Relaxed crystal structures

VFe4Co (P4/mmm), relaxed in r2SCAN:
{"group": "P4/mmm", "cell": {"a": 2.882, "c": 8.56}, "sites": [["V", "1a", 0, 0, 0], ["Fe", "2g", 0, 0, 0.3382], ["Fe", "2h", 0.5, 0.5, 0.1693], ["Co", "1d", 0.5, 0.5, 0.5]]}

VSbO4 (I41md), relaxed in r2SCAN:
{"group": "I4_1md", "cell": {"a": 6.517, "c": 6.215}, "sites": [["V", "4a", 0, 0, 0], ["Sb", "4a", 0, 0, 0.4862], ["O", "8b", 0, 0.1923, 0.7371], ["O", "8b", 0, 0.1983, 0.2463]]}

VCrB4 (P6/mmm), relaxed in r2SCAN:
{"group": "P6/mmm", "cell": {"a": 2.981, "c": 6.129}, "sites": [["V", "1a", 0, 0, 0], ["Cr", "1b", 0, 0, 0.5], ["B", "4h", "1/3", "2/3", 0.2496]]}

VCrSi4 (P2), relaxed in r2SCAN:
{"group": "P2", "cell": {"a": 4.452, "b": 12.629, "c": 4.461, "beta": 119.8}, "sites": [["V", "1a", 0, 0, 0], ["V", "1a", 0, 0.4972, 0], ["V", "1c", 0.5, 0.667, 0], ["Cr", "1b", 0, 0.3301, 0.5], ["Cr", "1b", 0, 0.8337, 0.5], ["Cr", "1c", 0.5, 0.1673, 0], ["Si", "2e", 0.1715, 0.1663, 0.3367], ["Si", "2e", 0.1718, 0.6662, 0.3365], ["Si", "2e", 0.3348, 0.498, 0.6628], ["Si", "2e", 0.336, 0.8332, 0.1729], ["Si", "2e", 0.336, 1, 0.6655], ["Si", "2e", 0.3372, 0.3316, 0.1712]]}
